Relaxed structures from a DFT study of these cases:
- bulk polar (Pca21) HfO2; stress-free
- bulk bcc Nb; stress-free
- a shorted capacitor of polar (Pca21) HfO2 (001) between Nb(110) electrodes; 8 cation planes thick, bcc Nb strained to fit the film, abrupt single-domain model

They can include metastable forms, forms that only their symmetry keeps from distorting, and reference structures, such as a clean host or a free molecule. Many lattices were held, and may come from another functional. Learned potentials proposed many of the starting structures, and made any amorphous part.

A periodic stack of film and electrode (48 Hf, 55 Nb and 96 O atoms), relaxed in r2SCAN+rVV10 with its third lattice vector free:
199
Lattice="5.2214 0 0 0 15.0354 0 1.8231 -6.8328 32.8772" pbc="T T T"
Hf 5.06 10.02 0
Hf 2.495 12.674 0.063
O 0.748 1.646 0.646
O 3.352 5.988 0.675
O 0.737 6.619 0.683
O 3.356 11.016 0.73
O 0.765 11.643 0.742
O 3.345 0.993 0.873
O 1.392 4.027 1.005
O 3.989 3.571 1.134
O 3.973 8.6 1.082
O 1.378 9.021 1.1
O 1.372 14.045 1.141
O 4.01 13.653 1.228
Hf 5.351 2.574 2.424
Hf 2.732 4.938 2.422
Hf 5.355 7.612 2.437
Hf 2.756 -0.067 2.536
Hf 2.747 9.971 2.462
Hf 0.157 12.642 2.49
O 4.48 5.932 3.13
O 1.876 6.638 3.138
O 4.507 0.924 3.229
O 1.869 1.627 3.177
O 4.51 10.932 3.157
O 1.909 11.661 3.185
O 1.168 3.979 3.629
O 3.778 3.581 3.669
O 3.794 8.584 3.667
O 1.185 8.992 3.671
O 1.195 14.003 3.728
O 3.816 13.585 3.751
Hf 5.011 4.938 4.947
Hf 5.02 -0.075 5.025
Hf 2.407 2.606 4.969
Hf 2.402 7.617 4.962
Hf 5.02 9.951 4.977
Hf 2.411 12.631 5.018
O 3.262 5.911 5.629
O 0.647 6.651 5.629
O 3.256 0.897 5.672
O 0.659 1.636 5.671
O 3.266 10.915 5.658
O 0.647 11.658 5.667
O 3.965 3.566 6.201
O 1.349 3.991 6.189
O 3.959 8.571 6.212
O 1.351 8.994 6.213
O 1.347 -1.032 6.254
O 3.955 13.583 6.267
Hf 2.755 -0.079 7.522
Hf 5.362 2.609 7.487
Hf 2.754 4.942 7.472
Hf 5.368 7.623 7.484
Hf 2.756 9.943 7.499
Hf 5.367 12.625 7.523
O 4.519 5.903 8.129
O 1.907 6.659 8.14
O 4.516 0.891 8.173
O 1.906 1.645 8.154
O 4.516 10.905 8.163
O 1.914 11.667 8.161
O 3.816 3.567 8.718
O 1.208 3.988 8.722
O 3.821 8.567 8.746
O 1.208 8.998 8.746
O 3.821 -1.453 8.781
O 1.21 -1.031 8.769
Hf 5.018 -0.092 10.032
Hf 2.42 2.611 9.987
Hf 5.027 4.949 9.982
Hf 2.402 7.63 10.011
Hf 5.011 9.935 10.025
Hf 2.406 12.622 10.033
O 0.647 1.651 10.63
O 3.248 5.891 10.619
O 0.638 6.671 10.639
O 3.256 0.89 10.686
O 3.24 10.886 10.654
O 0.625 11.678 10.651
O 3.96 3.567 11.223
O 1.358 3.985 11.244
O 3.95 -1.463 11.301
O 1.342 -1.028 11.284
O 3.945 8.551 11.279
O 1.333 9.003 11.277
Hf 5.373 -2.447 12.541
Hf 2.768 -0.095 12.54
Hf 5.364 2.609 12.454
Hf 2.777 4.975 12.485
Hf 5.388 7.621 12.539
Hf 2.767 9.927 12.54
O 4.572 0.86 13.138
O 4.581 5.846 13.075
O 1.967 6.712 13.086
O 4.556 10.831 13.105
O 1.955 11.699 13.109
O 1.895 1.652 13.151
O 3.852 3.548 13.735
O 3.843 -1.499 13.83
O 1.245 -1.021 13.794
O 1.206 3.983 13.767
O 3.847 8.527 13.819
O 1.245 9.013 13.825
Hf 2.409 2.678 14.929
Hf 2.35 -2.466 15.048
Hf 4.997 -0.14 15.004
Hf 5.018 4.952 15.017
Hf 2.398 7.628 15.063
Hf 4.979 9.882 15.066
O 3.309 0.922 15.419
O 3.186 5.794 15.421
O 5.798 6.743 15.43
O 5.725 11.71 15.441
O 3.161 10.806 15.526
O 0.906 1.423 15.971
O 1.17 -1.11 16.3
O 3.908 3.467 16.252
O 1.344 3.924 16.316
O 3.769 -1.362 16.393
O 3.868 8.5 16.407
O 1.229 9.004 16.394
Hf 2.445 0.222 17.182
Hf 5.221 -2.465 17.437
Hf 2.83 4.956 17.419
Hf 5.315 2.692 17.547
Hf 5.382 7.489 17.483
Hf 2.684 9.963 17.533
O 4.854 5.499 17.588
O 2.122 6.806 17.707
O 1.874 -3.238 17.777
O 4.544 10.732 17.845
O 4.054 1.182 17.953
O 1.446 1.334 18.616
Nb 5.213 5.291 19.759
Nb 2.389 6.866 19.831
Nb 1.826 -2.905 19.894
Nb 3.591 1.263 19.999
Nb 4.579 10.766 19.956
Nb 4.134 -1.531 20.231
Nb 1.257 -0.227 20.151
Nb 6.052 2.605 20.28
Nb 2.994 4.097 20.277
Nb 4.816 8.053 20.337
Nb 2.061 9.437 20.406
Nb 4.982 0.55 22.549
Nb 3.885 6.046 22.531
Nb 3.161 -3.523 22.56
Nb 5.546 -2.172 22.57
Nb 2.644 -0.82 22.57
Nb 2.121 1.946 22.604
Nb 4.44 3.315 22.59
Nb 1.507 4.711 22.592
Nb 6.324 7.422 22.668
Nb 3.506 8.784 22.694
Nb 5.901 10.156 22.703
Nb 1.695 -2.801 25.04
Nb 4.042 -1.451 25.012
Nb 6.378 -0.108 25.003
Nb 3.486 1.235 25.034
Nb 5.836 2.612 25.017
Nb 2.968 3.972 25.024
Nb 5.325 5.348 25.043
Nb 4.521 -4.159 25.086
Nb 2.483 6.704 25.07
Nb 4.906 8.095 25.085
Nb 2.106 9.48 25.082
Nb 6.707 4.647 27.446
Nb 5.947 -4.84 27.493
Nb 3.114 -3.454 27.485
Nb 5.464 -2.102 27.522
Nb 2.596 -0.781 27.505
Nb 4.897 0.56 27.519
Nb 1.984 1.881 27.489
Nb 4.348 3.27 27.456
Nb 3.858 6.037 27.456
Nb 6.27 7.433 27.486
Nb 3.499 8.816 27.48
Nb 2.804 3.911 29.827
Nb 5.249 5.359 29.839
Nb 2.17 -5.469 29.923
Nb 4.596 -4.15 29.874
Nb 1.758 -2.709 29.94
Nb 5.638 2.511 29.908
Nb 2.433 6.743 29.876
Nb 4.847 8.153 29.944
Nb 6.338 -0.059 30.005
Nb 3.355 1.254 29.976
Nb 4.081 -1.445 30.119
O 6.331 4.092 31.162
O 3.54 5.384 31.155
O 5.733 -5.457 31.358
O 3.059 8.161 31.359
O 5.316 -2.822 31.47
O 5.752 6.818 31.501
Hf 6.765 -6.797 32.81
Hf 4.33 -4.27 32.809
Hf 6.823 -1.83 32.825
Hf 4.235 0.762 32.84
